Relaxed point defects in GaTeHgSb (Pmn21)

Each is one defect in a periodic cell, named by the atoms that it adds and removes. Nearby atoms may have rearranged, and its site needn't be the most stable one. Unless it was free, the lattice is the bulk crystal's, which may come from another functional.

Hg in place of one Sb atom (Ga12Hg13Sb11Te12, charge +2, atomic moments summing to 0.5 μB), loosely relaxed in r2SCAN+rVV10:
48
Lattice="0 8.984 -6.3259 0 8.984 6.3259 13.185 0 0" pbc="T T T"
Sb 2.254 9.912 -4.962
Sb 10.925 9.916 -4.954
Sb 6.591 9.929 -4.907
Ga 6.586 7.872 -3.252
Ga 2.195 7.902 -3.242
Ga 10.981 7.9 -3.242
Hg 2.26 12.021 -3.208
Hg 6.602 11.981 -3.152
Hg 10.924 12.023 -3.199
Sb 4.391 8.033 -1.768
Sb 8.785 8.02 -1.769
Sb 13.18 7.98 -1.787
Te 0.001 3.411 -1.46
Te 0.003 12.311 -1.484
Te 4.428 3.407 -1.354
Te 8.776 3.414 -1.352
Te 4.399 12.36 -1.416
Te 8.788 12.36 -1.403
Ga 4.451 1.102 -0.11
Ga 8.73 1.109 -0.106
Ga 0.001 10.036 -0.123
Ga 4.403 10.075 -0.099
Ga 8.765 10.065 -0.105
Hg 4.532 14.935 -0.112
Hg 8.65 14.953 -0.117
Hg 4.416 6.005 0.031
Hg 8.792 6.006 0.046
Ga 13.179 1.357 0.112
Hg 0.005 5.99 0.057
Hg 0.002 14.187 0.64
Sb 2.189 9.959 1.378
Sb 6.588 9.975 1.38
Sb 10.988 9.958 1.368
Te 2.197 5.639 1.808
Te 6.596 5.578 1.772
Te 11.007 5.644 1.824
Te 2.424 14.589 1.792
Te 6.593 14.556 1.784
Te 10.76 14.593 1.782
Ga 6.583 7.901 2.985
Ga 2.329 7.934 3.084
Ga 10.836 7.948 3.078
Hg 2.298 11.955 3.205
Hg 6.606 11.987 3.197
Hg 10.896 11.957 3.192
Hg 13.177 8.309 4.29
Sb 4.475 8.06 4.543
Sb 8.695 8.076 4.538

Hg in place of one Sb atom (Ga12Hg13Sb11Te12, charge -2, atomic moments summing to 0.6 μB), loosely relaxed in r2SCAN+rVV10:
48
Lattice="0 8.984 -6.3259 0 8.984 6.3259 13.185 0 0" pbc="T T T"
Sb 6.591 9.907 -4.992
Sb 2.212 9.971 -4.851
Sb 10.971 9.985 -4.844
Ga 6.589 7.904 -3.268
Hg 6.598 11.989 -3.251
Ga 2.229 7.891 -3.228
Ga 10.951 7.903 -3.225
Hg 2.149 12.021 -3.054
Hg 11.054 12.042 -3.056
Sb -0.001 8.031 -1.774
Sb 4.419 8.053 -1.753
Sb 8.758 8.054 -1.753
Te 4.398 3.35 -1.405
Te 8.788 3.356 -1.407
Te 4.457 12.41 -1.406
Te 8.737 12.415 -1.413
Te 0.001 3.221 -1.326
Te 0.01 12.529 -1.281
Ga 4.353 1.044 -0.11
Ga 8.83 1.052 -0.107
Hg 13.181 5.883 -0.081
Ga 0.002 10.134 -0.136
Ga 4.406 10.126 -0.104
Ga 8.776 10.13 -0.108
Ga 13.178 0.824 0.012
Hg 4.416 5.964 -0.018
Hg 8.764 5.966 -0.016
Hg 4.368 15.034 0.003
Hg 8.796 15.036 -0.001
Hg 0.004 15.388 0.284
Sb 2.212 9.876 1.339
Sb 10.972 9.897 1.334
Sb 6.594 9.915 1.384
Te 2.22 5.534 1.676
Te 10.963 5.556 1.686
Te 6.59 5.644 1.784
Te 6.587 14.591 1.762
Te 2.27 14.54 1.865
Te 10.911 14.559 1.855
Ga 2.061 7.81 3.052
Ga 11.122 7.843 3.054
Ga 6.593 7.928 3.168
Hg 2.152 11.862 3.192
Hg 11.036 11.88 3.19
Hg 6.591 11.962 3.155
Hg 0.002 8.108 4.428
Sb 4.312 8.031 4.473
Sb 8.87 8.039 4.477

Hg in place of one Ga atom (Ga11Hg13Sb12Te12, charge -1), relaxed in r2SCAN+rVV10:
48
Lattice="0 8.984 -6.3259 0 8.984 6.3259 13.185 0 0" pbc="T T T"
Sb 6.593 9.933 -4.944
Sb 2.269 9.955 -4.876
Sb 10.917 9.955 -4.88
Ga 2.224 7.909 -3.238
Ga 6.588 7.906 -3.244
Ga 10.952 7.915 -3.235
Hg 2.259 11.975 -3.085
Hg 6.598 11.954 -3.132
Hg 10.95 11.966 -3.081
Sb 13.181 8.051 -1.785
Sb 4.406 8.011 -1.74
Sb 8.768 8.009 -1.74
Te 0.002 3.542 -1.497
Te 4.385 3.365 -1.403
Te 8.802 3.363 -1.406
Te 0.009 12.37 -1.383
Te 4.44 12.383 -1.33
Te 8.758 12.384 -1.335
Hg 0.002 1.101 -0.087
Ga 4.393 1.081 -0.069
Ga 8.789 1.082 -0.069
Ga 0.001 10.076 -0.102
Ga 4.394 10.064 -0.076
Ga 8.787 10.066 -0.08
Hg 4.418 5.943 0.015
Hg 8.758 5.94 0.014
Hg 13.173 6.003 -0.005
Hg 4.403 15.014 0.025
Hg 8.775 15.01 0.025
Hg 13.169 14.98 -0.015
Sb 2.195 9.93 1.393
Sb 6.593 9.931 1.401
Sb 10.989 9.928 1.388
Te 2.205 5.548 1.729
Te 10.967 5.544 1.735
Te 2.198 14.616 1.748
Te 6.587 5.584 1.812
Te 6.587 14.588 1.793
Te 10.973 14.616 1.758
Ga 2.183 7.837 3.026
Ga 10.996 7.838 3.023
Ga 6.592 7.899 3.089
Hg 2.17 12.01 3.143
Hg 11.021 12.001 3.145
Hg 6.592 11.97 3.193
Sb 4.373 8.043 4.536
Sb 8.807 8.043 4.538
Sb 13.18 7.975 4.474

Ga in place of one Te atom (Ga13Hg12Sb12Te11, charge +1), loosely relaxed in r2SCAN+rVV10:
48
Lattice="0 8.984 -6.3259 0 8.984 6.3259 13.185 0 0" pbc="T T T"
Sb 2.167 9.91 -4.906
Sb 11.039 9.921 -4.885
Sb 6.59 9.977 -4.889
Ga 2.164 7.827 -3.261
Hg 2.592 12.072 -3.335
Hg 10.756 12.089 -3.263
Ga 11.008 7.841 -3.24
Ga 6.588 7.908 -3.232
Hg 6.623 12.046 -3.125
Sb 4.37 7.993 -1.779
Sb 8.8 8.009 -1.772
Sb 13.182 7.865 -1.748
Te 0.002 3.382 -1.426
Te 4.375 3.41 -1.375
Te 8.802 3.394 -1.378
Te 4.425 12.4 -1.287
Te 8.825 12.394 -1.281
Ga 12.958 12.254 -1.123
Hg 13.103 14.692 -0.408
Ga 13.172 9.971 -0.237
Ga 4.393 1.121 -0.06
Ga 0.003 1.155 -0.075
Ga 4.371 10.035 -0.088
Ga 8.799 10.034 -0.067
Ga 8.8 1.128 -0.029
Hg 8.738 5.962 0.021
Hg 13.163 5.843 0.058
Hg 4.399 5.977 0.053
Hg 4.336 15.038 0.096
Hg 8.795 15.031 0.096
Sb 2.144 9.991 1.347
Sb 6.582 9.955 1.395
Sb 11.026 9.958 1.364
Te 2.044 14.578 1.656
Te 11.058 14.583 1.712
Te 6.588 5.647 1.835
Te 2.174 5.674 1.833
Te 10.968 5.677 1.829
Te 6.571 14.603 1.778
Ga 2.17 8.001 3.11
Ga 6.595 7.961 3.129
Ga 11.005 7.987 3.134
Hg 2.235 12.049 3.132
Hg 10.953 12.016 3.146
Hg 6.584 12.001 3.192
Sb 0 8.091 4.61
Sb 4.378 8.062 4.583
Sb 8.801 8.069 4.604

Ga in place of one Te atom (Ga13Hg12Sb12Te11, charge +3), relaxed in r2SCAN+rVV10:
48
Lattice="0 8.984 -6.3259 0 8.984 6.3259 13.185 0 0" pbc="T T T"
Sb 2.231 9.909 -4.993
Sb 11.044 9.857 -5.027
Sb 6.648 9.933 -4.936
Hg 10.578 12.03 -3.518
Hg 2.706 12.018 -3.397
Ga 2.28 7.884 -3.281
Ga 6.601 7.859 -3.305
Ga 10.984 7.904 -3.24
Hg 6.513 11.995 -3.179
Sb 0.042 8.034 -1.856
Sb 8.776 7.947 -1.805
Sb 4.441 8.004 -1.783
Te 4.439 3.407 -1.4
Te 8.828 3.392 -1.423
Te 0.021 3.476 -1.431
Te 4.442 12.438 -1.299
Te 8.884 12.394 -1.309
Ga 11.7 12.382 -0.346
Ga 8.764 9.997 -0.164
Ga 4.427 10.064 -0.159
Ga 4.462 1.121 -0.112
Ga 8.809 1.116 -0.122
Ga 0.052 1.204 -0.148
Hg 8.802 5.938 0.018
Hg 0.063 6.032 0.002
Hg 4.418 5.971 0.018
Hg 4.409 15.1 0.039
Ga 13.181 9.708 0.131
Hg 8.675 15.101 0.072
Hg 0.075 15.335 0.206
Sb 6.597 9.946 1.356
Sb 10.901 9.864 1.434
Sb 2.271 9.991 1.391
Te 10.964 14.557 1.722
Te 2.208 5.634 1.777
Te 6.622 5.57 1.756
Te 11.046 5.644 1.759
Te 2.235 14.549 1.76
Te 6.557 14.526 1.781
Ga 6.601 7.882 2.987
Ga 2.261 7.918 3.074
Ga 10.974 7.838 3.194
Hg 6.622 11.921 3.204
Hg 2.237 11.973 3.235
Hg 11.028 11.96 3.186
Sb 0.047 8.127 4.514
Sb 4.461 8.073 4.524
Sb 8.728 8.059 4.54

Ga in place of one Te atom (Ga13Hg12Sb12Te11, charge -1), loosely relaxed in r2SCAN+rVV10:
48
Lattice="0 8.984 -6.3259 0 8.984 6.3259 13.185 0 0" pbc="T T T"
Sb 6.593 9.887 -4.998
Sb 2.189 10.097 -4.804
Sb 11.015 10.103 -4.798
Hg 6.59 12.026 -3.374
Ga 2.155 7.877 -3.337
Ga 11.033 7.879 -3.339
Ga 6.595 7.903 -3.222
Hg 2.21 11.989 -2.671
Hg 10.994 11.977 -2.634
Sb 0 7.861 -1.771
Sb 4.353 8.007 -1.804
Sb 8.837 8.011 -1.803
Te 0.007 3.382 -1.43
Te 4.383 3.398 -1.41
Te 8.814 3.391 -1.411
Ga 0.023 12.237 -1.38
Te 4.627 12.371 -1.324
Te 8.561 12.364 -1.325
Hg 13.176 14.67 -0.599
Ga 13.178 10.021 -0.307
Ga 4.335 1.11 -0.078
Ga 8.859 1.115 -0.059
Ga 4.411 10.043 -0.093
Ga 8.772 10.039 -0.082
Ga 0.006 1.168 0
Hg 4.31 5.998 0.039
Hg 8.881 5.988 0.023
Hg 13.168 5.877 0.099
Hg 4.336 14.985 0.077
Hg 8.834 14.98 0.057
Sb 2.151 9.963 1.303
Sb 11.033 9.96 1.312
Sb 6.588 9.872 1.425
Te 2.036 14.587 1.64
Te 11.133 14.588 1.633
Te 6.598 5.661 1.743
Te 6.593 14.611 1.773
Te 2.191 5.573 1.863
Te 10.978 5.565 1.876
Ga 2.161 7.947 3.034
Ga 11.009 7.946 3.035
Hg 2.213 12.021 3.093
Hg 10.988 12.03 3.09
Ga 6.588 7.9 3.18
Hg 6.596 11.981 3.15
Sb 4.329 8.037 4.579
Sb 8.846 8.05 4.582
Sb 13.177 8.157 4.568

Ga in place of one Te atom (Ga13Hg12Sb12Te11, charge -3), loosely relaxed in r2SCAN+rVV10:
48
Lattice="0 8.984 -6.3259 0 8.984 6.3259 13.185 0 0" pbc="T T T"
Sb 6.584 9.975 -4.95
Sb 10.96 10.022 -4.963
Sb 2.207 10.048 -4.94
Ga 2.167 7.995 -3.28
Ga 11.006 7.99 -3.273
Ga 6.587 7.949 -3.244
Hg 6.595 11.961 -3.051
Hg 11.438 11.942 -2.995
Hg 1.737 11.958 -2.929
Sb 4.371 8.102 -1.774
Sb 8.799 8.101 -1.772
Sb 13.18 8.133 -1.733
Te 4.38 3.373 -1.376
Te 8.795 3.379 -1.373
Te 13.179 3.391 -1.377
Te 4.33 12.359 -1.439
Te 8.863 12.362 -1.444
Ga 13.141 12.372 -1.213
Hg 0.002 14.645 -0.229
Ga 0 1.047 -0.111
Ga 4.37 1.034 -0.114
Ga 8.787 1.034 -0.126
Ga 4.368 10.129 -0.051
Ga 8.806 10.133 -0.054
Ga 13.17 10.257 -0.112
Hg 4.328 6.037 -0.004
Hg 8.834 6.046 0.008
Hg 13.177 6.023 -0.023
Hg 4.351 14.879 0.032
Hg 8.818 14.868 0.044
Sb 2.164 9.925 1.419
Sb 11.002 9.918 1.431
Sb 6.588 9.951 1.407
Te 6.58 5.565 1.713
Te 2.183 5.585 1.765
Te 10.983 5.592 1.766
Te 6.578 14.612 1.812
Te 2.137 14.661 1.802
Te 11.036 14.661 1.802
Ga 6.578 7.848 3.043
Ga 2.171 7.88 3.075
Ga 10.981 7.879 3.09
Hg 2.182 12.033 3.142
Hg 10.991 12.037 3.14
Hg 6.589 11.996 3.206
Sb 8.76 7.948 4.557
Sb 4.389 7.961 4.551
Sb 13.174 7.982 4.59

Ga in place of one Te atom (Ga13Hg12Sb12Te11, charge +2, atomic moments summing to 0.5 μB), relaxed in r2SCAN+rVV10:
48
Lattice="0 8.984 -6.3259 0 8.984 6.3259 13.185 0 0" pbc="T T T"
Sb 11.033 9.811 -5.009
Sb 2.226 9.911 -4.947
Sb 6.64 9.94 -4.902
Hg 10.692 12.058 -3.593
Hg 2.752 12.039 -3.376
Ga 2.195 7.865 -3.267
Ga 6.584 7.874 -3.256
Ga 11.005 7.882 -3.2
Hg 6.695 12.023 -3.139
Sb 0.016 8.029 -1.765
Sb 4.389 7.998 -1.777
Sb 8.778 8.007 -1.779
Te 0.016 3.397 -1.41
Te 4.426 3.407 -1.381
Te 8.796 3.386 -1.379
Te 4.532 12.416 -1.299
Te 9.114 12.394 -1.254
Ga 12.126 12.429 -0.753
Ga 0.051 1.128 -0.11
Ga 4.446 1.117 -0.091
Ga 8.792 1.094 -0.104
Ga 4.361 10.05 -0.116
Ga 8.802 10.018 -0.08
Ga 13.108 10.062 -0.106
Hg 0.06 5.952 -0.013
Hg 4.416 5.971 0.038
Hg 8.766 5.965 0.004
Hg 13.034 14.898 -0.044
Hg 4.302 15.072 0.045
Hg 8.689 15.081 0.108
Sb 10.962 9.876 1.447
Sb 2.147 10.029 1.355
Sb 6.574 9.96 1.357
Te 2.096 14.559 1.716
Te 2.202 5.642 1.8
Te 6.626 5.604 1.798
Te 11.027 5.68 1.755
Te 6.505 14.563 1.778
Te 10.894 14.566 1.841
Ga 6.611 7.925 3.034
Ga 2.223 7.965 3.051
Ga 11.025 7.885 3.197
Hg 10.984 11.941 3.214
Hg 2.257 12.017 3.199
Hg 6.61 11.959 3.187
Sb 4.428 8.071 4.531
Sb 0.062 8.028 4.581
Sb 8.768 8.037 4.559

Ga in place of one Te atom (Ga13Hg12Sb12Te11, charge -2, atomic moments summing to 0.6 μB), loosely relaxed in r2SCAN+rVV10:
48
Lattice="0 8.984 -6.3259 0 8.984 6.3259 13.185 0 0" pbc="T T T"
Sb 6.593 9.91 -4.99
Sb 2.209 10.068 -4.868
Sb 10.984 10.071 -4.865
Ga 2.155 7.926 -3.308
Ga 11.034 7.927 -3.309
Hg 6.589 12.006 -3.285
Ga 6.594 7.921 -3.228
Hg 2.058 11.975 -2.781
Hg 11.134 11.977 -2.768
Sb 4.359 8.048 -1.795
Sb 8.828 8.048 -1.796
Sb 0.002 7.996 -1.743
Te 0.007 3.378 -1.408
Te 4.388 3.377 -1.39
Te 8.809 3.378 -1.393
Te 4.524 12.368 -1.372
Te 8.662 12.367 -1.375
Ga 0.011 12.259 -1.341
Hg 13.182 14.635 -0.506
Ga -0.001 10.135 -0.195
Ga 4.352 1.054 -0.106
Ga 8.836 1.06 -0.101
Ga 4.401 10.078 -0.079
Ga 8.787 10.076 -0.077
Ga 0.002 1.113 -0.033
Hg 13.18 5.931 0.026
Hg 4.302 6.013 0.012
Hg 8.885 6.009 0.009
Hg 4.331 14.933 0.08
Hg 8.84 14.928 0.074
Sb 2.175 9.949 1.361
Sb 6.593 9.898 1.42
Sb 11.014 9.948 1.365
Te 6.594 5.621 1.709
Te 2.058 14.621 1.71
Te 11.118 14.621 1.704
Te 2.188 5.576 1.82
Te 10.992 5.574 1.826
Te 6.588 14.608 1.799
Ga 2.171 7.919 3.049
Ga 11 7.92 3.049
Ga 6.588 7.864 3.121
Hg 2.21 12.04 3.111
Hg 10.991 12.046 3.109
Hg 6.597 11.982 3.177
Sb 4.358 7.978 4.565
Sb 8.816 7.982 4.568
Sb 13.177 8.094 4.57

Ga in place of one Hg atom (Ga13Hg11Sb12Te12, charge +1), relaxed in r2SCAN+rVV10:
48
Lattice="0 8.984 -6.3259 0 8.984 6.3259 13.185 0 0" pbc="T T T"
Sb 6.593 9.977 -4.956
Sb 2.201 9.999 -4.922
Sb 10.987 10.001 -4.921
Ga 2.17 7.936 -3.285
Ga 6.591 7.921 -3.294
Ga 11.011 7.937 -3.287
Hg 6.591 11.975 -3.124
Hg 10.941 12.05 -3.133
Hg 2.261 12.052 -3.141
Sb 4.385 7.998 -1.811
Sb 8.796 7.999 -1.811
Sb 13.182 8.068 -1.774
Te 0.004 3.371 -1.388
Te 4.396 3.408 -1.426
Te 8.791 3.407 -1.429
Te 8.783 12.348 -1.351
Te 0.006 12.443 -1.36
Te 4.406 12.35 -1.345
Ga 0.001 1.078 -0.062
Ga 4.388 1.12 -0.106
Ga 8.798 1.121 -0.104
Ga 4.375 10.017 -0.097
Ga 8.808 10.019 -0.097
Hg 4.422 5.982 0.011
Hg 8.756 5.98 0.007
Hg 13.177 6.006 0.01
Ga 13.184 10.091 -0.046
Hg 4.439 14.962 -0.005
Hg 8.745 14.957 -0.009
Ga 13.182 14.789 0.051
Sb 2.19 9.91 1.425
Sb 6.592 9.906 1.364
Sb 10.994 9.91 1.425
Te 2.199 5.607 1.747
Te 2.102 14.617 1.67
Te 11.078 14.616 1.672
Te 6.59 5.583 1.788
Te 10.976 5.606 1.751
Te 6.591 14.572 1.782
Ga 2.181 7.854 3.119
Ga 6.591 7.892 3.069
Ga 10.999 7.855 3.119
Hg 6.592 11.941 3.158
Hg 2.185 11.98 3.173
Hg 11.008 11.978 3.177
Sb 4.396 8.04 4.562
Sb 8.783 8.04 4.564
Sb 13.182 7.893 4.681

Ga in place of one Hg atom (Ga13Hg11Sb12Te12, charge -1), relaxed in r2SCAN+rVV10:
48
Lattice="0 8.984 -6.3259 0 8.984 6.3259 13.185 0 0" pbc="T T T"
Sb 2.192 9.883 -4.995
Sb 11.007 9.902 -4.982
Sb 6.599 9.911 -4.927
Ga 6.598 7.856 -3.268
Ga 2.205 7.923 -3.228
Ga 10.97 7.938 -3.217
Hg 2.228 11.917 -3.203
Hg 10.999 11.931 -3.177
Hg 6.596 12.03 -3.222
Sb 4.409 8.066 -1.777
Sb 8.77 8.074 -1.758
Sb 13.182 8.063 -1.754
Te 0.03 12.415 -1.465
Te 8.793 12.424 -1.455
Te 0.012 3.334 -1.353
Te 4.409 12.415 -1.441
Te 4.412 3.38 -1.325
Te 8.766 3.376 -1.349
Ga 0.005 0.952 -0.196
Ga 4.426 1.041 -0.113
Ga 8.774 1.054 -0.106
Ga 0 10.145 -0.12
Ga 4.431 10.129 -0.115
Ga 8.735 10.148 -0.107
Hg 4.34 6.03 0.008
Hg 8.843 6.011 -0.002
Hg 13.183 5.99 0.011
Hg 4.233 15.003 0.001
Hg 8.944 15.006 0
Ga 13.143 14.759 0.303
Sb 2.217 9.976 1.343
Sb 10.964 9.984 1.336
Sb 6.582 10.001 1.443
Te 6.586 14.618 1.648
Te 6.592 5.63 1.714
Te 2.19 5.6 1.768
Te 10.991 5.6 1.769
Te 2.295 14.539 2.002
Te 10.832 14.548 2.046
Ga 2.139 7.95 3.015
Ga 11.047 7.954 3.006
Ga 6.594 7.897 3.057
Hg 6.572 12.118 3.165
Hg 2.232 11.882 3.263
Hg 10.979 11.868 3.278
Sb 13.182 7.826 4.535
Sb 4.365 8.028 4.487
Sb 8.823 8.036 4.492
